Relaxed structures: F-43m AlAs(100) on F-43m GaAs(100)

2 cells of AlAs(100) on 2 of GaAs(100), with [001] along [001]; the film is strained by −0.3% and −0.3% in the plane and +0.3% along its normal. The learned potential PET-MAD placed the film on the substrate, for up to three pairs of terminations. DFT then relaxed up to 6 Å on each side of the interface, with the rest of the substrate held and the rest of the film rigid, and the same atoms of each slab alone.

The interface (14 Al, 30 As and 16 Ga atoms), relaxed in r2SCAN+rVV10:
60
Lattice="3.9949 3.9949 0 -3.9949 3.9949 0 0 0 57.6" pbc="T T F"
As 0.002 5.972 7.282
Ga -1.498 5.989 9.068
Ga 1.494 5.989 9.074
As -1.999 3.994 10.394
As 1.998 3.991 10.395
Ga 0 0.022 11.827
Ga -0.001 3.974 11.826
As 0 1.998 13.242
As 0 5.992 13.242
Ga -1.998 1.998 14.654
Ga 1.998 1.998 14.654
As -1.998 3.995 16.067
As 1.997 3.995 16.067
Ga 0 0 17.479
Ga 0 3.995 17.479
As 0 1.998 18.892
As 0 5.992 18.892
Ga -1.998 1.998 20.304
Ga 1.998 1.998 20.304
As -1.998 3.995 21.716
As 1.997 3.995 21.716
Ga 0 0 23.129
Ga 0 3.995 23.129
As -0.002 1.997 24.537
As -0.002 5.992 24.536
Ga 1.996 2.001 25.95
Ga -2 2.001 25.95
As -2 3.998 27.355
As 1.993 3.998 27.356
Ga -0.004 0.005 28.767
Ga -0.005 4 28.769
As -0.006 2.002 30.184
As -0.005 5.998 30.183
Al 1.992 2.002 31.591
Al 1.992 5.996 31.592
As -2.003 3.999 33.003
As 1.991 3.998 33.003
Al -0.006 3.999 34.422
Al 3.989 3.999 34.422
As -0.007 2.001 35.834
As -0.007 5.996 35.835
Al 1.99 2.002 37.251
Al 1.991 5.997 37.251
As -2.004 3.999 38.672
As 1.99 3.999 38.672
Al -0.007 3.999 40.093
Al 3.988 3.999 40.093
As -0.007 2.002 41.514
As -0.007 5.997 41.514
Al 1.99 2.002 42.936
Al 1.991 5.997 42.936
As -2.004 3.999 44.357
As 1.99 3.999 44.357
Al 0.017 4.005 45.768
Al 3.965 4.007 45.774
As -0.009 2.012 47.207
As -0.004 5.998 47.199
Al -2.007 2.533 48.525
Al -2.001 5.49 48.521
As -2.029 4.013 50.318

The strained slab of F-43m AlAs(100) alone (14 Al and 14 As atoms), relaxed in r2SCAN+rVV10:
28
Lattice="3.9949 3.9949 0 -3.9949 3.9949 0 0 0 33.6" pbc="T T F"
As -0.009 5.971 6.572
Al -1.475 5.995 8.35
Al 1.458 5.996 8.35
As -2.008 3.998 9.681
As 1.992 3.999 9.681
Al -0.008 0.025 11.124
Al -0.008 3.974 11.12
As -0.007 5.994 12.53
As -0.007 2.001 12.553
Al 1.99 2.002 13.959
Al 1.991 5.997 13.959
As -2.004 3.999 15.38
As 1.99 3.999 15.38
Al -0.007 3.999 16.801
Al 3.988 3.999 16.801
As -0.007 2.002 18.222
As -0.007 5.997 18.222
Al 1.99 2.002 19.643
Al 1.991 5.997 19.643
As -2.004 3.999 21.065
As 1.99 3.999 21.065
Al 0.017 4.005 22.476
Al 3.965 4.007 22.482
As -0.009 2.012 23.914
As -0.004 5.998 23.906
Al -2.007 2.533 25.233
Al -2.001 5.49 25.229
As -2.029 4.013 27.026

The interface (14 Al, 30 As and 16 Ga atoms), relaxed in r2SCAN+rVV10:
60
Lattice="3.9949 3.9949 0 -3.9949 3.9949 0 0 0 53.76" pbc="T T F"
Ga -3.994 3.994 6.92
As -0.006 2.286 7.015
As -0.003 5.702 7.014
Ga 1.994 1.995 8.522
Ga 1.993 5.991 8.521
As -2 3.992 9.97
As 1.999 3.991 9.969
Ga 0 0 11.377
Ga 0 3.995 11.377
As 0 1.998 12.79
As 0 5.992 12.79
Ga -1.998 1.998 14.202
Ga 1.998 1.998 14.202
As -1.998 3.995 15.615
As 1.997 3.995 15.615
Ga 0 0 17.027
Ga 0 3.995 17.027
As 0 1.998 18.439
As 0 5.992 18.439
Ga -1.998 1.998 19.852
Ga 1.998 1.998 19.852
As -1.998 3.995 21.264
As 1.997 3.995 21.264
Ga 0 0.005 22.676
Ga 0 4 22.677
As -0.001 2 24.083
As -0.001 5.998 24.082
Ga -1.999 2.003 25.496
Ga 1.997 2.004 25.495
As -2.002 4.001 26.907
As 1.999 4.001 26.907
Al -0.002 0.005 28.317
Ga -0.002 4.002 28.318
As -0.004 1.999 29.731
As -0.003 6.003 29.733
Al -2.001 2.003 31.145
Al 1.994 2.003 31.145
As -2.002 4 32.556
As 1.994 3.999 32.557
Al -0.004 0.005 33.975
Al -0.004 4 33.976
As -0.004 2.002 35.387
As -0.004 5.997 35.387
Al -2.001 2.002 36.808
Al 1.994 2.002 36.808
As -2.001 4 38.229
As 1.994 4 38.229
Al -0.004 0.005 39.65
Al -0.004 4 39.65
As -0.004 2.002 41.072
As -0.004 5.997 41.072
Al -2.001 2.002 42.493
Al 1.994 2.002 42.493
As -2.001 4.014 43.907
As 1.994 3.985 43.909
Al -0.001 0.01 45.36
Al -0.005 4.006 45.362
Al 1.992 2.011 46.69
As -0.296 2.007 46.837
As 0.285 6.003 46.84

The strained slab of F-43m AlAs(100) alone (14 Al and 14 As atoms), relaxed in r2SCAN+rVV10:
28
Lattice="3.9949 3.9949 0 -3.9949 3.9949 0 0 0 30.24" pbc="T T F"
As -0.003 2.29 6.494
As -0.002 5.71 6.495
Al -0.004 0.005 6.575
Al -2 2.003 7.993
Al 1.995 2.003 7.993
As -2.012 4.001 9.442
As 2.007 4 9.442
Al -0.003 0.005 10.866
Al -0.003 4 10.85
As -0.004 2.002 12.276
As -0.004 5.997 12.276
Al -2.001 2.002 13.697
Al 1.994 2.002 13.697
As -2.001 4 15.119
As 1.994 4 15.119
Al -0.004 0.005 16.54
Al -0.004 4 16.54
As -0.004 2.002 17.961
As -0.004 5.997 17.961
Al -2.001 2.002 19.382
Al 1.994 2.002 19.382
As -2.001 4.014 20.796
As 1.994 3.985 20.799
Al -0.001 0.01 22.249
Al -0.005 4.006 22.251
Al 1.992 2.011 23.579
As -0.296 2.007 23.726
As 0.285 6.003 23.729

The interface (14 Al, 30 As and 16 Ga atoms), relaxed in r2SCAN+rVV10:
60
Lattice="3.9949 3.9949 0 -3.9949 3.9949 0 0 0 56" pbc="T T F"
As 0.002 5.972 7.26
Ga -1.498 5.989 9.045
Ga 1.494 5.989 9.052
As -1.999 3.994 10.372
As 1.998 3.991 10.373
Ga 0 0.022 11.805
Ga -0.001 3.974 11.804
As 0 1.998 13.22
As 0 5.992 13.22
Ga -1.998 1.998 14.632
Ga 1.998 1.998 14.632
As -1.998 3.995 16.044
As 1.997 3.995 16.044
Ga 0 0 17.457
Ga 0 3.995 17.457
As 0 1.998 18.869
As 0 5.992 18.869
Ga -1.998 1.998 20.282
Ga 1.998 1.998 20.282
As -1.998 3.995 21.694
As 1.997 3.995 21.694
Ga 0 0 23.107
Ga 0 3.995 23.107
As -0.002 1.998 24.524
As -0.002 5.993 24.505
Ga -1.988 5.995 25.923
Ga 1.982 5.994 25.923
As -2.001 3.997 27.339
As 1.993 3.997 27.34
Ga -0.005 4.094 28.756
Ga -0.004 7.902 28.757
As -0.006 2.002 30.141
Al -0.005 5.998 30.223
As -1.976 1.999 31.653
As 1.964 1.999 31.653
Al -2.004 3.996 33.067
Al 1.991 3.996 33.067
As -0.007 4.019 34.48
As -0.006 7.966 34.48
Al -0.006 1.997 35.895
Al -0.006 5.992 35.922
As 1.991 1.996 37.324
As 1.991 5.991 37.324
Al -2.004 3.994 38.745
Al 1.991 3.994 38.745
As -0.006 3.994 40.167
As 3.989 3.994 40.167
Al -0.006 1.996 41.588
Al -0.006 5.991 41.588
As 1.991 1.996 43.009
As 1.991 5.991 43.009
Al -2.004 3.994 44.43
Al 1.991 3.994 44.43
As -3.987 3.994 45.844
As -0.021 3.994 45.847
Al 0 1.995 47.299
Al -0.001 5.994 47.297
Al -1.995 3.992 48.627
As 1.997 2.285 48.778
As 1.996 5.7 48.774
